Relaxed surfaces of Tl2MgNiAl14F48 (R3m)

Miller indices refer to the conventional cell with roughly a = 6.9 Å, c = 68.0 Å. A slab's termination, or an adsorbate's site, needn't be the most stable one. Unless it was free, the lattice is the bulk crystal's, which may come from another functional.

A (10-14) slab (28 Al, 96 F, 2 Mg, 2 Ni and 4 Tl atoms, net moment 4 μB), relaxed in r2SCAN with the first 50 atoms held:
132
Lattice="6.8593 0 0 0 24.0225 0 0 0 27.7183" pbc="T T F"
F 1.386 5.396 11.433
F 5.473 5.396 11.433
F 2.145 11.274 11.416
F 4.714 11.274 11.416
F 3.43 13.448 11.436
F 1.389 17.426 11.428
F 5.47 17.426 11.428
F 2.149 23.292 11.411
F 4.71 23.292 11.411
F 3.43 1.446 11.454
F 1.281 1.235 12.822
F 5.578 1.235 12.822
F 2.151 7.375 12.774
F 4.708 7.375 12.774
F 3.43 9.558 12.798
F 1.27 13.267 12.808
F 5.589 13.267 12.808
F 2.132 19.413 12.776
F 4.728 19.413 12.776
F 3.43 21.574 12.797
F 0 3.457 12.929
F 0 15.514 12.972
Tl 3.43 4.274 13.075
Al 3.43 8.087 13.848
Al 3.43 20.099 13.846
Al 0 1.969 13.873
Al 0 13.973 13.876
Tl 0 17.8 14.643
F 3.43 6.563 14.774
F 3.43 18.591 14.765
F 0 0.497 14.925
F 1.297 2.664 14.941
F 5.562 2.664 14.941
F 2.158 8.802 14.91
F 4.702 8.802 14.91
F 0 12.499 14.923
F 2.151 20.823 14.903
F 4.708 20.823 14.903
F 1.279 14.676 14.952
F 5.58 14.676 14.952
F 2.067 4.637 16.309
F 4.792 4.637 16.309
F 0 8.603 16.292
F 1.282 10.784 16.309
F 5.577 10.784 16.309
F 2.019 16.667 16.273
F 4.84 16.667 16.273
F 0 20.63 16.262
F 1.283 22.8 16.307
F 5.577 22.8 16.307
F 3.441 0.029 6.873
F 3.468 11.257 6.944
F 3.429 13.838 7.523
Al 3.44 12.316 8.21
Al 3.434 -0.001 8.486
F 2.113 0.73 9.299
F 4.745 0.747 9.302
F 1.252 6.687 9.323
F 3.444 10.606 9.34
F 2.069 12.665 9.318
F 4.799 12.685 9.325
F 1.233 18.881 9.271
F 3.447 22.506 9.286
F 3.527 6.607 10.612
F 4.734 8.78 10.635
F 3.513 18.703 10.571
F 6.858 0.498 10.73
F 1.353 2.688 10.698
F 5.523 2.704 10.705
F 2.183 8.8 10.694
F 1.386 14.714 10.672
F 5.509 14.727 10.687
F 2.161 20.847 10.718
F 4.737 20.818 10.667
F 0.002 12.527 10.77
Al 1.721 7.098 10.894
Al 1.707 19.054 10.868
Al 3.426 10.101 10.998
Al 1.716 13 11.036
Al 5.15 13.01 11.044
Al 1.689 1.013 11.108
Al 5.172 1.025 11.108
Mg 0.032 4.08 11.144
Al 5.126 7.152 11.144
Ni 0.034 15.994 11.081
Al 5.127 19.092 11.137
Al 3.43 22.023 11.084
F 6.818 7.538 11.272
F 6.805 19.583 11.288
F 3.43 2.455 16.4
F 3.389 14.528 16.475
Al 0.001 0.057 16.648
Mg 3.43 6 16.579
Al 1.732 9.039 16.64
Al 5.129 9.043 16.645
Al 1.697 14.904 16.572
Ni 3.46 17.997 16.591
Al 1.715 21.07 16.634
Al 5.149 21.079 16.641
Al 6.856 11.958 16.712
Al 1.739 2.971 16.79
Al 5.121 2.97 16.79
Al 5.157 14.958 16.815
F 0 3.394 16.917
F 3.431 9.537 16.94
F 1.297 1.199 17.02
F 5.564 1.199 17.021
F 2.078 19.354 17.018
F 4.806 19.367 17.029
F 3.43 21.534 17.041
F 2.079 7.327 17.052
F 4.781 7.33 17.053
F 5.618 13.25 17.05
F 1.302 13.271 17.104
F 0.102 15.441 17.119
F 1.412 9.366 18.384
F 5.453 9.373 18.387
F 0.011 11.396 18.397
F 4.711 15.37 18.399
F 1.23 21.282 18.387
F 5.633 21.31 18.39
F 0.002 23.593 18.433
F 1.949 3.321 18.453
F 4.911 3.32 18.453
Tl 0.003 5.438 18.92
Al 0.005 9.669 19.409
Al 0.023 22.189 19.433
F 0.001 8.024 19.93
Tl 3.452 21.009 20.497
F 5.648 22.248 20.613
F 1.3 22.328 20.562
F 0.015 10.527 20.815

A (11-20) slab (42 Al, 144 F, 3 Mg, 3 Ni and 6 Tl atoms, net moment 6 μB), relaxed in r2SCAN with the first 82 atoms held:
198
Lattice="11.8807 0 0 3.9602 22.6792 0 0 0 25.5576" pbc="T T F"
F 10.687 4.495 10.711
F 9.1 6.82 10.735
F 5.138 18.178 10.738
F 6.755 15.864 10.76
Al 4.947 2.78 11.07
Al 10.887 2.78 11.058
Al 2.974 8.563 11.07
Al 8.914 8.563 11.058
Al 6.928 14.112 11.059
Al 12.868 14.112 11.069
Al 4.953 19.904 11.06
Al 10.893 19.904 11.068
F 4.747 4.495 11.416
F 3.16 6.82 11.392
F 12.695 15.864 11.368
F 11.079 18.178 11.39
F 11.141 1.043 11.498
F 3.221 2.433 11.498
F 0.749 3.083 11.482
F 7.182 8.245 11.5
F 4.695 8.889 11.507
F 8.661 10.298 11.496
F 7.179 12.374 11.494
F 11.147 13.796 11.509
F 8.659 14.42 11.499
F 15.092 19.609 11.481
F 12.619 20.24 11.5
F 4.701 21.643 11.496
Al 0 0.002 12.779
F 1.479 1.043 12.779
F 5.439 2.433 12.779
Al 1.987 2.78 12.779
F 10.383 3.083 12.779
F 2.387 4.495 12.779
Tl 7.92 5.218 12.779
Mg 3.96 5.674 12.779
F 5.561 6.82 12.779
F 9.397 8.245 12.779
Al 5.933 8.563 12.779
F 2.491 8.889 12.779
F 6.44 10.298 12.779
Al 7.92 11.338 12.779
F 9.404 12.374 12.779
F 13.347 13.796 12.779
Al 9.906 14.112 12.779
F 6.443 14.42 12.779
F 10.252 15.864 12.779
Ni 11.881 17.008 12.779
Tl 7.92 17.471 12.779
F 13.485 18.178 12.779
F 5.459 19.609 12.779
Al 13.856 19.904 12.779
F 10.404 20.24 12.779
F 14.36 21.643 12.779
F 11.147 13.796 14.049
F 11.141 1.043 14.059
F 3.221 2.433 14.06
F 0.749 3.083 14.076
F 4.747 4.495 14.141
F 7.182 8.245 14.057
F 4.695 8.889 14.051
F 8.661 10.298 14.061
F 7.179 12.374 14.064
F 8.659 14.42 14.058
F 15.092 19.609 14.077
F 12.619 20.24 14.057
F 4.701 21.643 14.062
F 3.16 6.82 14.165
F 12.695 15.864 14.19
F 11.079 18.178 14.168
Al 4.947 2.78 14.488
Al 10.887 2.78 14.499
Al 2.974 8.563 14.488
Al 8.914 8.563 14.5
Al 6.928 14.112 14.499
Al 12.868 14.112 14.489
Al 4.953 19.904 14.498
Al 10.893 19.904 14.489
F 10.687 4.495 14.846
F 9.1 6.82 14.822
F 6.755 15.864 14.798
F 5.138 18.178 14.819
F 8.27 9.136 6.513
F 12.09 14.387 6.472
F 11.521 2.188 6.582
F 11.737 19.714 6.561
Al 11.714 3.235 7.824
Al 9.012 8.467 7.795
Al 12.922 13.93 7.787
Al 10.779 20.16 7.793
F 8.385 2.706 7.897
F 10.583 4.5 7.924
F 8.999 6.786 7.917
F 5.001 13.822 7.918
F 1.335 3.94 7.972
F 13.056 7.988 8.021
F 10.656 8.92 7.983
F 13.144 12.238 8.033
F 2.599 14.565 7.971
F 9.218 19.535 7.962
F 6.753 20.163 7.969
F 10.538 21.837 8.069
Tl 2.943 6.127 8.478
Tl 14.535 18.42 9
F 12.571 10.197 9.178
Al 4.063 14.119 9.249
F 4.366 15.965 9.248
Al 7.793 19.89 9.234
F 7.092 1.181 9.286
F 11.404 2.411 9.336
Mg 9.828 5.621 9.343
Al 11.968 8.413 9.278
F 8.35 8.919 9.327
F 3.367 12.313 9.254
F 12.24 14.375 9.299
F 7.526 18.106 9.346
F 11.496 19.659 9.289
F 8.426 21.7 9.274
F 4.811 2.731 9.354
F 11.352 6.785 9.36
F 3.415 8.474 9.396
F 7.335 13.906 9.427
F 4.371 20.096 9.416
Al 7.888 2.866 9.473
Al 13.826 11.335 9.544
Ni 5.985 16.97 9.466
Al 5.857 0.03 9.611
F 8.184 4.58 9.582
F 9.201 2.342 10.539
F 10.604 8.925 10.48
F 2.656 14.369 10.455
F 9.2 19.661 10.488
F 6.705 20.205 10.63
F 10.746 21.634 10.639
F 13.081 8.274 10.669
F 12.98 12.373 10.652
F 5.111 13.864 10.656
F 6.773 3.025 10.837
F 2.696 10.393 10.772
F 5.144 0.874 10.913
F 5.144 0.874 14.644
F 6.773 3.025 14.721
F 2.696 10.393 14.786
F 13.081 8.274 14.888
F 12.98 12.373 14.906
F 5.111 13.864 14.902
F 6.705 20.205 14.927
F 10.746 21.634 14.919
F 9.201 2.342 15.019
F 10.604 8.925 15.078
F 2.656 14.369 15.102
F 9.2 19.661 15.07
Al 5.857 0.03 15.947
F 8.184 4.58 15.975
Al 13.826 11.335 16.013
Al 7.888 2.866 16.085
F 7.335 13.906 16.131
Ni 5.985 16.97 16.092
F 4.371 20.096 16.142
F 11.404 2.411 16.221
F 4.811 2.731 16.203
Mg 9.828 5.621 16.214
F 11.352 6.785 16.197
F 3.415 8.474 16.161
F 8.35 8.919 16.231
F 7.526 18.106 16.212
F 7.092 1.181 16.272
Al 11.968 8.413 16.28
F 3.367 12.313 16.303
Al 4.063 14.119 16.308
F 12.24 14.375 16.259
F 4.366 15.965 16.309
F 11.496 19.659 16.269
Al 7.793 19.89 16.323
F 8.426 21.7 16.283
F 12.571 10.197 16.38
Tl 14.535 18.42 16.558
Tl 2.943 6.127 17.08
F 13.056 7.988 17.537
F 13.144 12.238 17.525
F 10.538 21.837 17.488
F 1.335 3.94 17.585
F 10.583 4.5 17.634
F 8.999 6.786 17.641
F 10.656 8.92 17.574
F 5.001 13.822 17.639
F 2.599 14.565 17.587
F 9.218 19.535 17.596
F 6.753 20.163 17.589
F 8.385 2.706 17.66
Al 11.714 3.235 17.734
Al 9.012 8.467 17.763
Al 12.922 13.93 17.771
Al 10.779 20.16 17.764
F 11.521 2.188 18.975
F 8.27 9.136 19.045
F 11.737 19.714 18.997
F 12.09 14.387 19.086

A (01-12) slab (28 Al, 96 F, 2 Mg, 2 Ni and 4 Tl atoms, net moment 4 μB), relaxed in r2SCAN with the first 50 atoms held:
132
Lattice="6.8593 0 0 0 23.0223 0 0 0 26.1057" pbc="T T F"
Tl 3.43 17.551 11.011
F 3.43 10.23 11.236
F 0 21.747 11.237
Al 1.72 2.567 11.413
Al 5.139 2.567 11.413
Al 3.43 8.434 11.436
Al 1.71 14.071 11.411
Al 5.149 14.071 11.411
Al 0 19.947 11.434
F 3.43 6.653 11.503
F 0 18.183 11.503
F 2.067 4.223 11.905
F 4.792 4.223 11.905
F 3.43 14.292 11.942
F 1.411 15.768 11.883
F 5.449 15.768 11.883
F 0 2.78 11.962
F 2.158 8.542 12.712
F 4.702 8.542 12.712
F 1.278 20.065 12.711
F 5.581 20.065 12.711
Mg 3.43 5.249 12.883
Ni 0 16.754 12.882
F 2.149 1.928 13.054
F 4.711 1.928 13.054
F 1.27 13.465 13.052
F 5.589 13.465 13.052
F 0 7.695 13.822
F 3.43 19.234 13.804
F 2.043 6.24 13.868
F 4.816 6.24 13.868
F 1.389 17.769 13.873
F 5.47 17.769 13.873
F 3.43 3.817 14.23
Al 3.43 2.058 14.329
Al 0 13.562 14.329
F 0 15.348 14.29
Al 1.721 7.925 14.352
Al 5.139 7.925 14.352
Al 1.711 19.438 14.353
Al 5.149 19.438 14.353
F 3.43 0.26 14.531
F 0 11.764 14.525
Tl 0 4.459 14.755
F 3.43 8.163 14.883
F 1.282 9.591 14.9
F 5.577 9.591 14.9
F 0 19.684 14.892
F 2.147 21.107 14.9
F 4.712 21.107 14.9
F 3.429 14.59 6.951
F 2.203 20.534 6.951
F 1.275 3.452 7.385
F 5.609 3.604 7.415
Tl 3.404 5.089 7.616
F 5.419 7.586 7.644
F 4.601 19.21 7.64
F 1.433 7.573 7.664
F 3.423 8.982 7.892
F 6.828 20.287 8.083
Al 6.855 3.045 8.436
Al 1.698 20.642 8.51
F 6.785 1.277 8.597
Al 1.743 8.944 8.565
Al 5.108 8.946 8.558
Al 3.421 14.734 8.588
Al 5.107 20.421 8.63
F 6.856 9.41 8.673
F 3.428 12.83 8.746
F 3.391 16.451 8.803
F 2.114 10.64 9.038
F 4.739 10.64 9.033
F 5.531 22.127 9.014
F 1.264 22.256 9.023
F 3.4 20.809 9.153
F 2.049 14.609 9.724
F 4.793 14.627 9.726
F 1.22 3.205 9.781
F 5.621 3.189 9.786
Al 6.809 0.04 9.947
Al 3.427 11.548 9.965
F 4.735 8.335 10.146
F 1.297 19.843 10.089
F 2.119 8.337 10.152
F 5.512 19.809 10.225
F 1.239 0.915 10.838
F 5.54 0.886 10.848
F 3.423 2.286 10.86
F 2.141 12.386 10.907
F 4.718 12.389 10.902
F 6.857 13.821 10.91
F 1.382 13.748 15.538
F 2.045 2.22 15.582
F 4.632 2.082 15.687
F 5.682 13.663 15.718
Al 0.007 10.438 15.858
Al 3.414 21.941 15.867
F 5.681 7.226 16.001
F 1.363 7.408 15.994
F 2.042 18.852 16
F 4.8 18.863 15.999
F 3.429 16.844 16.335
F 1.358 11.424 16.733
Tl 6.827 16.722 16.68
F 6.803 1.245 16.754
F 5.667 11.409 16.773
F 3.487 12.822 16.819
F 4.612 22.841 16.809
F 2.072 22.88 16.762
F 0.679 5.364 16.922
F 6.811 9.139 17.111
Al 1.789 13.121 17.099
Al 3.419 18.563 17.099
F 3.399 20.485 17.138
Al 1.629 1.579 17.15
Al 0.145 7.245 17.309
Al 5.051 1.52 17.412
Al 5.236 13.058 17.432
F 5.335 3.278 17.711
F 3.245 1.729 17.842
F 0.193 13.303 17.841
F 4.957 14.861 17.79
F 2.214 14.635 17.954
F 1.094 2.929 18.149
Ni 3.511 16.113 18.095
F 4.63 17.84 18.246
Mg 6.65 4.473 18.296
F 2.267 17.802 18.266
F 5.853 6.242 18.352
F 1.206 7.374 18.601
F 5.528 1.03 18.945
F 4.797 12.588 18.976

A (10-11) slab (28 Al, 96 F, 2 Mg, 2 Ni and 4 Tl atoms, net moment 3.5 μB), relaxed in r2SCAN with the first 67 atoms held:
132
Lattice="6.8593 0 0 -3.4297 22.7655 0 0 0 28.7894" pbc="T T F"
Mg 3.43 5.825 11.448
F 3.43 21.862 11.535
F 0 8.43 11.727
F -1.279 14.646 11.924
F 1.279 14.646 11.924
F 2.043 7.036 12.146
F 4.816 7.036 12.146
Al 1.721 8.789 12.18
Al 5.139 8.789 12.18
Al 3.43 20.174 12.188
F -1.282 10.539 12.281
F 1.282 10.539 12.281
Tl 0 17.749 12.395
F 2.149 2.66 12.467
F 4.711 2.66 12.467
F 3.43 9.155 12.632
F 3.43 18.486 12.708
Al 0 11.639 12.928
F 3.43 4.787 13.118
F 3.43 14.133 13.226
F -2.151 20.615 13.391
F 2.151 20.615 13.391
Tl 0 5.543 13.46
F -1.285 12.736 13.577
F 1.285 12.736 13.577
Al 3.43 3.113 13.666
Al -1.72 14.489 13.676
Al 1.72 14.489 13.676
F -2.019 16.25 13.696
F 2.019 16.25 13.696
F -1.278 8.623 13.932
F 1.278 8.623 13.932
F 0 14.839 14.132
F 3.43 1.427 14.323
Ni 3.43 17.46 14.408
F 0 10.732 14.494
F 0 20.094 14.661
F 2.133 3.523 14.873
F 4.727 3.523 14.873
Al 0 9.048 15.149
F -2.041 18.696 15.105
F 2.041 18.696 15.105
Al -1.719 20.431 15.139
Al 1.719 20.431 15.139
F -1.283 22.185 15.239
F 1.283 22.185 15.239
F 2.16 14.325 15.417
F 4.7 14.325 15.417
F 3.43 20.808 15.597
F 0 7.343 15.672
Al 3.43 0.519 15.887
F 3.43 16.463 16.13
F 0 2.984 16.174
F -1.272 9.48 16.355
F 1.272 9.48 16.355
F 2.149 1.62 16.533
F 4.71 1.62 16.533
Al 1.709 3.372 16.635
Al 5.15 3.372 16.635
Al 3.43 14.746 16.626
F 1.362 5.099 16.685
F 5.497 5.099 16.685
F -1.298 20.289 16.9
F 1.298 20.289 16.9
F 3.43 3.718 17.111
F 3.43 13.059 17.278
Mg 0 6.341 17.366
F 0.017 2.884 6.365
F 1.257 19.989 7.49
Al 0.016 2.532 7.946
F 0.049 0.851 8.323
F -1.217 18.398 8.604
F 3.575 19.639 8.684
Ni 0.126 16.993 8.766
F 5.533 3.037 8.873
F 1.346 3.052 8.881
Al 1.784 19.905 9.084
F 0.177 14.07 9.15
F 1.575 18.1 9.197
Al -1.667 19.931 9.332
F -2.059 21.668 9.309
F 2.207 21.68 9.276
F 0.031 20.259 9.669
Al -3.416 22.747 9.983
F 3.435 2.439 10.25
F -0.138 16.085 10.396
F 1.283 1.127 10.536
F 5.6 1.133 10.526
F 2.104 8.892 10.495
F 4.755 8.892 10.495
Al 1.757 2.889 10.74
Al 5.114 2.886 10.739
F 2.096 4.591 10.72
F 4.769 4.588 10.716
Al 0.006 14.247 10.802
F 2.222 19.788 10.877
F -2.075 19.679 10.998
F 0.005 3.206 11.089
F -0.013 12.578 11.322
F 0.081 22.436 17.489
F 3.442 8.912 17.735
F -2.037 15.154 17.707
F 2.249 15.114 17.922
F 5.544 7.549 18.11
F 1.33 7.555 18.111
Al 1.707 9.272 18.096
Al 5.18 9.265 18.095
Al -0.058 20.768 18.155
F 2.207 11.003 18.304
F 4.712 11.008 18.284
F 1.416 3.156 18.351
F 5.436 3.153 18.351
F 0.014 9.695 18.567
Al 3.476 12.233 18.859
F -1.31 21.1 19.232
F 0.051 14.659 19.262
F 1.055 20.182 19.283
F 4.832 13.273 19.435
Al -1.634 15.111 19.401
F 2.205 13.231 19.525
Tl 3.298 18.606 19.485
Tl 3.406 2.204 19.551
F -1.362 16.741 19.737
F 1.645 16.79 19.683
Al 1.792 15.066 19.792
F 4.779 9.083 19.944
F 2.119 9.105 19.956
F 3.623 15.226 20.138
F 3.515 11.318 20.518
Al 3.457 9.651 20.875
F 1.393 14.796 21.408
F 3.458 9.199 22.433
